Relaxed structures: Fd-3m NdPt2(111) on P3121 GeO2(10-10)

2 cells of NdPt2(111) on 2 of GeO2(10-10), with [10-1] along [0001]; the film is strained by +4.0% and +3.2% in the plane and −3.0% along its normal. The learned potential PET-MAD placed the film on the substrate, for up to three pairs of terminations. DFT then relaxed up to 6 Å on each side of the interface, with the rest of the substrate held and the rest of the film rigid, and the same atoms of each slab alone.

The interface (30 Ge, 12 Nd, 60 O and 24 Pt atoms), relaxed in r2SCAN+rVV10:
126
Lattice="0 5.6507 0 -9.855 0 0 0 0 46.08" pbc="T T F"
O -5.864 3.279 6.926
O -0.936 3.279 6.926
O -6.414 0.476 6.96
O -1.487 0.476 6.96
Ge -6.486 4.616 7.848
Ge -1.559 4.616 7.848
Ge -5.712 1.817 7.862
Ge -0.784 1.817 7.862
O -8.991 1.375 8.211
O -4.063 1.375 8.211
O -8.134 4.321 8.34
O -3.207 4.321 8.34
Ge -8.94 5.577 9.226
Ge -4.013 5.577 9.226
O -6.394 2.227 9.401
O -1.467 2.227 9.401
O -5.634 4.967 9.382
O -0.706 4.967 9.382
O -8.238 0.401 10.732
O -3.311 0.401 10.732
Ge -7.2 1.804 10.883
Ge -2.273 1.804 10.883
O -8.148 3.222 11.23
O -3.22 3.222 11.23
O -6.095 1.395 12.185
O -1.168 1.395 12.185
O -5.486 4.255 12.537
O -0.559 4.255 12.537
Ge -8.755 3.767 12.771
Ge -3.827 3.767 12.771
Ge -6.291 0 13.228
Ge -1.364 0 13.228
O -7.95 5.162 13.462
O -3.022 5.162 13.462
O -8.559 2.372 13.814
O -3.632 2.372 13.814
O -5.665 0.488 14.782
O -0.737 0.488 14.782
Ge -9.591 1.884 15.133
Ge -4.664 1.884 15.133
O -5.665 3.279 15.485
O -0.737 3.279 15.485
O -8.559 1.395 16.453
O -3.632 1.395 16.453
O -7.95 4.255 16.804
O -3.022 4.255 16.804
Ge -6.291 3.767 17.039
Ge -1.364 3.767 17.039
Ge -8.755 0 17.495
Ge -3.827 0 17.495
O -5.486 5.162 17.73
O -0.559 5.162 17.73
O -6.095 2.372 18.081
O -1.168 2.372 18.081
O -8.129 0.488 19.049
O -3.201 0.488 19.049
Ge -7.128 1.884 19.401
Ge -2.2 1.884 19.401
O -8.129 3.279 19.752
O -3.201 3.279 19.752
O -6.095 1.395 20.72
O -1.168 1.395 20.72
O -5.486 4.255 21.072
O -0.559 4.255 21.072
Ge -8.755 3.767 21.306
Ge -3.827 3.767 21.306
Ge -1.366 5.639 21.748
Ge -6.273 0.01 21.751
O -3.033 5.194 21.92
O -7.928 5.153 21.984
O -8.557 2.366 22.321
O -3.809 2.479 22.533
O -5.609 0.439 23.294
O -0.755 0.499 23.294
Ge -9.706 1.968 23.566
O -0.937 3.319 23.754
Ge -4.678 1.806 23.911
O -5.945 2.751 24.795
O -3.235 4.151 24.801
O -8.815 1.774 25.034
O -8.39 4.699 24.993
Ge -1.594 3.77 25.308
O -3.805 1.228 25.353
Ge -6.875 4.063 25.5
O -5.766 5.372 25.845
Ge -9.022 0.397 26.131
Ge -3.945 5.098 26.131
O -0.873 5.208 26.153
O -1.296 2.574 26.558
O -7.175 3.399 27.121
Nd -5.662 1.65 27.276
Nd -9.563 3.649 27.925
Pt -3.619 4.123 28.24
Pt -8.44 0.831 28.34
Nd -2.032 1.146 28.324
Nd -6.371 4.281 29.179
Pt -6.553 1.279 30.329
Pt -4.087 2.495 30.33
Pt -1.648 3.878 30.287
Pt -9.062 2.424 30.495
Pt -8.997 5.263 30.647
Pt -3.998 5.393 30.621
Nd -1.665 1.08 31.988
Nd -6.659 3.9 32.296
Pt -5.039 1.199 32.611
Pt -0.163 3.828 32.641
Nd -8.307 1.081 33.123
Nd -3.38 3.907 33.123
Pt -3.373 1.074 34.782
Pt -5.831 2.494 34.789
Pt -0.912 2.496 34.785
Pt -8.3 3.9 34.782
Pt -5.84 5.322 34.785
Pt -0.903 5.32 34.789
Nd -8.313 1.087 36.475
Nd -3.386 3.912 36.475
Pt -1.737 1.08 36.934
Pt -6.665 3.906 36.934
Nd -5.04 1.091 38.174
Nd -0.113 3.916 38.174
Pt -0.062 1.09 39.044
Pt -7.521 2.468 39.041
Pt -2.591 2.535 39.036
Pt -4.989 3.915 39.044
Pt -2.594 5.293 39.041
Pt -7.518 5.361 39.036

The strained slab of Fd-3m NdPt2(111) alone (12 Nd and 24 Pt atoms), relaxed in r2SCAN+rVV10:
36
Lattice="0 5.6507 0 -9.855 0 0 0 0 25.6" pbc="T T F"
Nd -5.154 1.303 7.305
Nd -0.245 3.643 7.332
Pt -8.188 1.218 7.731
Pt -3.332 3.779 7.73
Nd -6.844 4.087 8.435
Nd -1.949 0.86 8.465
Pt -9.278 5.29 9.804
Pt -4.352 5.303 9.847
Pt -9.259 2.451 9.935
Pt -4.333 2.487 9.93
Pt -6.77 1.09 10.036
Pt -1.841 3.842 10.013
Nd -1.793 1.072 11.697
Nd -6.729 3.879 11.688
Pt -5.045 1.036 12.12
Pt -0.123 3.93 12.111
Nd -8.374 1.065 12.601
Nd -3.446 3.89 12.601
Pt -3.439 1.058 14.26
Pt -5.897 2.478 14.267
Pt -0.978 2.479 14.263
Pt -8.366 3.883 14.26
Pt -5.906 5.305 14.263
Pt -0.97 5.303 14.267
Nd -8.379 1.07 15.953
Nd -3.452 3.896 15.953
Pt -1.803 1.064 16.412
Pt -6.731 3.889 16.412
Nd -5.106 1.074 17.652
Nd -0.179 3.9 17.652
Pt -0.128 1.073 18.521
Pt -7.588 2.451 18.519
Pt -2.657 2.519 18.514
Pt -5.055 3.898 18.521
Pt -7.584 5.344 18.514
Pt -2.66 5.277 18.519

The interface (30 Ge, 12 Nd, 60 O and 24 Pt atoms), relaxed in r2SCAN+rVV10:
126
Lattice="0 5.6507 0 -9.855 0 0 0 0 48" pbc="T T F"
O -6.414 0.476 7.141
O -1.487 0.476 7.141
O -5.864 3.279 7.106
O -0.936 3.279 7.106
Ge -5.712 1.817 8.043
Ge -0.784 1.817 8.043
Ge -6.486 4.616 8.029
Ge -1.559 4.616 8.029
O -8.991 1.375 8.392
O -4.063 1.375 8.392
O -8.134 4.321 8.521
O -3.207 4.321 8.521
Ge -8.94 5.577 9.407
Ge -4.013 5.577 9.407
O -6.394 2.227 9.582
O -1.467 2.227 9.582
O -5.634 4.967 9.562
O -0.706 4.967 9.562
O -8.238 0.401 10.912
O -3.311 0.401 10.912
Ge -7.2 1.804 11.064
Ge -2.273 1.804 11.064
O -8.148 3.222 11.411
O -3.22 3.222 11.411
O -6.095 1.395 12.366
O -1.168 1.395 12.366
O -5.486 4.255 12.717
O -0.559 4.255 12.717
Ge -8.755 3.767 12.952
Ge -3.827 3.767 12.952
Ge -6.291 0 13.409
Ge -1.364 0 13.409
O -7.95 5.162 13.643
O -3.022 5.162 13.643
O -8.559 2.372 13.994
O -3.632 2.372 13.994
O -5.665 0.488 14.962
O -0.737 0.488 14.962
Ge -9.591 1.884 15.314
Ge -4.664 1.884 15.314
O -5.665 3.279 15.665
O -0.737 3.279 15.665
O -8.559 1.395 16.633
O -3.632 1.395 16.633
O -7.95 4.255 16.985
O -3.022 4.255 16.985
Ge -6.291 3.767 17.219
Ge -1.364 3.767 17.219
Ge -8.755 0 17.676
Ge -3.827 0 17.676
O -5.486 5.162 17.91
O -0.559 5.162 17.91
O -6.095 2.372 18.262
O -1.168 2.372 18.262
O -8.129 0.488 19.229
O -3.201 0.488 19.229
Ge -7.128 1.884 19.581
Ge -2.2 1.884 19.581
O -8.129 3.279 19.933
O -3.201 3.279 19.933
O -6.095 1.395 20.901
O -1.168 1.395 20.901
O -5.486 4.255 21.252
O -0.559 4.255 21.252
Ge -8.755 3.767 21.486
Ge -3.827 3.767 21.486
Ge -6.294 5.645 21.939
Ge -1.368 5.644 21.935
O -3.028 5.173 22.146
O -7.953 5.164 22.163
O -8.592 2.367 22.525
O -3.688 2.395 22.565
O -5.685 0.491 23.496
O -0.755 0.489 23.493
Ge -9.686 1.937 23.814
Ge -4.8 1.958 23.84
O -5.885 3.307 24.121
O -0.877 3.322 24.055
O -8.825 1.654 25.301
O -3.961 1.677 25.343
O -2.991 4.574 25.367
Ge -1.41 3.9 25.618
O -7.921 4.519 25.569
Ge -6.318 3.847 25.734
Ge -3.633 0.226 26.462
Ge -8.614 0.263 26.513
O -0.346 4.989 26.515
O -5.206 4.935 26.555
O -1.531 2.693 26.886
O -6.435 2.662 27.014
Nd -8.933 2.967 27.513
Nd -3.92 2.914 27.581
Pt -3.943 1.135 30.04
Pt -8.843 1.174 30.067
Pt -1.384 2.617 30.061
Pt -8.82 3.987 30.123
Pt -3.914 4.077 30.14
Pt -6.317 5.373 30.099
Nd -6.367 2.544 31.177
Nd -1.429 5.429 31.156
Pt -3.069 2.534 32.136
Pt -7.972 5.416 32.161
Nd -9.665 2.553 32.647
Nd -4.737 5.398 32.688
Pt -7.179 1.147 34.273
Pt -2.243 1.149 34.269
Pt -4.71 2.553 34.266
Pt -7.171 3.975 34.269
Pt -2.252 3.973 34.273
Pt -9.638 5.378 34.266
Nd -9.637 2.557 35.944
Nd -4.71 5.383 35.944
Pt -6.346 2.557 36.451
Pt -1.419 5.382 36.451
Nd -3.054 2.558 36.965
Nd -7.981 5.383 36.965
Pt -5.516 1.156 38.614
Pt -0.606 1.152 38.614
Pt -7.982 2.545 38.613
Pt -5.534 3.978 38.614
Pt -0.588 3.981 38.614
Pt -3.054 5.37 38.613
Nd -3.065 2.563 40.408
Nd -7.992 5.388 40.408
Pt -9.62 2.572 40.772
Pt -4.692 5.397 40.772

The strained slab of Fd-3m NdPt2(111) alone (12 Nd and 24 Pt atoms), relaxed in r2SCAN+rVV10:
36
Lattice="0 5.6507 0 -9.855 0 0 0 0 25.6" pbc="T T F"
Nd -6.318 2.398 6.852
Nd -1.429 5.231 6.862
Pt -3.845 0.908 8.214
Pt -8.912 0.972 8.217
Pt -1.399 2.472 8.226
Pt -8.767 3.735 8.209
Pt -3.985 3.797 8.219
Pt -6.331 5.296 8.222
Nd -6.388 2.398 9.986
Nd -1.466 5.22 9.992
Pt -3.093 2.395 10.343
Pt -8.026 5.225 10.341
Nd -9.659 2.397 10.85
Nd -4.741 5.223 10.861
Pt -7.202 0.986 12.537
Pt -2.265 0.988 12.533
Pt -4.732 2.391 12.53
Pt -7.193 3.813 12.533
Pt -2.274 3.811 12.537
Pt -9.66 5.216 12.53
Nd -9.659 2.396 14.208
Nd -4.732 5.221 14.208
Pt -6.369 2.395 14.715
Pt -1.441 5.221 14.715
Nd -3.076 2.396 15.229
Nd -8.003 5.222 15.229
Pt -5.538 0.994 16.878
Pt -0.628 0.991 16.878
Pt -8.004 2.383 16.877
Pt -5.556 3.816 16.878
Pt -0.61 3.819 16.878
Pt -3.077 5.209 16.877
Nd -3.087 2.401 18.672
Nd -8.014 5.227 18.672
Pt -9.642 2.41 19.037
Pt -4.715 5.236 19.037

The interface (30 Ge, 12 Nd, 60 O and 24 Pt atoms), relaxed in r2SCAN+rVV10:
126
Lattice="0 5.6507 0 -9.855 0 0 0 0 48" pbc="T T F"
O -5.864 3.279 7.234
O -0.936 3.279 7.234
O -6.414 0.476 7.269
O -1.487 0.476 7.269
Ge -5.712 1.817 8.171
Ge -0.784 1.817 8.171
Ge -6.486 4.616 8.157
Ge -1.559 4.616 8.157
O -8.991 1.375 8.52
O -4.063 1.375 8.52
O -8.134 4.321 8.649
O -3.207 4.321 8.649
Ge -8.94 5.577 9.535
Ge -4.013 5.577 9.535
O -6.394 2.227 9.71
O -1.467 2.227 9.71
O -5.634 4.967 9.69
O -0.706 4.967 9.69
O -8.238 0.401 11.041
O -3.311 0.401 11.041
Ge -7.2 1.804 11.192
Ge -2.273 1.804 11.192
O -8.148 3.222 11.539
O -3.22 3.222 11.539
O -6.095 1.395 12.494
O -1.168 1.395 12.494
O -5.486 4.255 12.846
O -0.559 4.255 12.846
Ge -8.755 3.767 13.08
Ge -3.827 3.767 13.08
Ge -6.291 0 13.537
Ge -1.364 0 13.537
O -7.95 5.162 13.771
O -3.022 5.162 13.771
O -8.559 2.372 14.123
O -3.632 2.372 14.123
O -5.665 0.488 15.09
O -0.737 0.488 15.09
Ge -9.591 1.884 15.442
Ge -4.664 1.884 15.442
O -5.665 3.279 15.794
O -0.737 3.279 15.794
O -8.559 1.395 16.762
O -3.632 1.395 16.762
O -7.95 4.255 17.113
O -3.022 4.255 17.113
Ge -6.291 3.767 17.348
Ge -1.364 3.767 17.348
Ge -8.755 0 17.804
Ge -3.827 0 17.804
O -5.486 5.162 18.038
O -0.559 5.162 18.038
O -6.095 2.372 18.39
O -1.168 2.372 18.39
O -8.129 0.488 19.358
O -3.201 0.488 19.358
Ge -7.128 1.884 19.709
Ge -2.2 1.884 19.709
O -8.129 3.279 20.061
O -3.201 3.279 20.061
O -6.095 1.395 21.029
O -1.168 1.395 21.029
O -5.486 4.255 21.381
O -0.559 4.255 21.381
Ge -8.755 3.767 21.615
Ge -3.827 3.767 21.615
Ge -1.361 0.001 22.063
Ge -6.286 5.645 22.062
O -3.025 5.19 22.233
O -7.945 5.16 22.296
O -8.612 2.361 22.62
O -3.675 2.437 22.768
O -5.594 0.403 23.604
O -0.763 0.527 23.62
Ge -9.645 1.945 23.956
Ge -4.731 1.861 24.042
O -5.963 3.102 24.268
O -0.805 3.322 24.315
O -8.533 1.611 25.244
O -3.044 4.577 25.166
O -8.193 4.476 25.447
O -3.988 1.509 25.59
Ge -6.681 3.657 25.73
Ge -1.456 4.098 25.731
Ge -8.634 0.263 26.409
O -5.668 5.012 26.412
Ge -3.916 5.55 26.391
O -0.611 5.562 26.414
O -1.564 3.077 27.145
O -6.722 2.804 27.266
Nd -1.182 1.278 28.343
Pt -7.933 1.318 28.428
Pt -3.086 4.66 28.469
Nd -6.15 4.481 28.707
Pt -8.8 0.07 30.543
Pt -3.891 0.265 30.6
Pt -6.378 1.687 30.625
Pt -8.837 2.915 30.583
Pt -3.906 3.069 30.608
Pt -1.451 4.319 30.616
Nd -1.421 1.562 31.991
Nd -6.346 4.417 32.141
Pt -4.707 1.577 32.717
Pt -9.616 4.432 32.699
Nd -8.046 1.585 33.182
Nd -3.053 4.404 33.201
Pt -5.534 0.174 34.847
Pt -3.067 1.577 34.844
Pt -0.606 2.999 34.847
Pt -7.994 4.402 34.844
Pt -0.598 0.172 34.851
Pt -5.525 2.997 34.851
Nd -8 1.588 36.541
Nd -3.072 4.413 36.541
Pt -1.429 1.585 37.05
Pt -6.357 4.41 37.05
Nd -4.725 1.59 37.451
Nd -9.653 4.416 37.451
Pt -7.188 0.2 39.227
Pt -2.274 0.159 39.231
Pt -9.621 1.579 39.228
Pt -7.201 2.985 39.231
Pt -2.261 3.026 39.227
Pt -4.693 4.405 39.228
Nd -4.727 1.611 40.658
Nd -9.654 4.436 40.658

The strained slab of Fd-3m NdPt2(111) alone (12 Nd and 24 Pt atoms), relaxed in r2SCAN+rVV10:
36
Lattice="0 5.6507 0 -9.855 0 0 0 0 25.92" pbc="T T F"
Nd -3.085 1.588 6.798
Nd -0.131 4.413 6.856
Pt -2.967 4.412 7.062
Pt -0.361 1.587 7.405
Pt -8.771 0.213 9.263
Pt -3.906 0.156 9.264
Pt -6.39 1.587 9.293
Pt -8.772 2.961 9.264
Pt -3.905 3.018 9.263
Pt -1.506 4.412 9.359
Nd -6.371 4.412 10.338
Nd -1.414 1.587 10.434
Pt -4.682 1.587 11.351
Pt -9.611 4.413 11.353
Nd -7.954 1.585 11.879
Nd -3.111 4.411 11.914
Pt -5.518 0.176 13.478
Pt -0.581 0.174 13.482
Pt -3.05 1.579 13.476
Pt -5.509 2.999 13.482
Pt -0.59 3.001 13.478
Pt -7.978 4.404 13.476
Nd -7.984 1.59 15.172
Nd -3.056 4.415 15.172
Pt -1.413 1.587 15.682
Pt -6.34 4.412 15.682
Nd -4.709 1.592 16.083
Nd -9.636 4.418 16.083
Pt -7.172 0.202 17.858
Pt -2.257 0.161 17.863
Pt -9.604 1.581 17.859
Pt -7.185 2.986 17.863
Pt -2.244 3.028 17.858
Pt -4.677 4.407 17.859
Nd -4.71 1.613 19.29
Nd -9.638 4.438 19.29
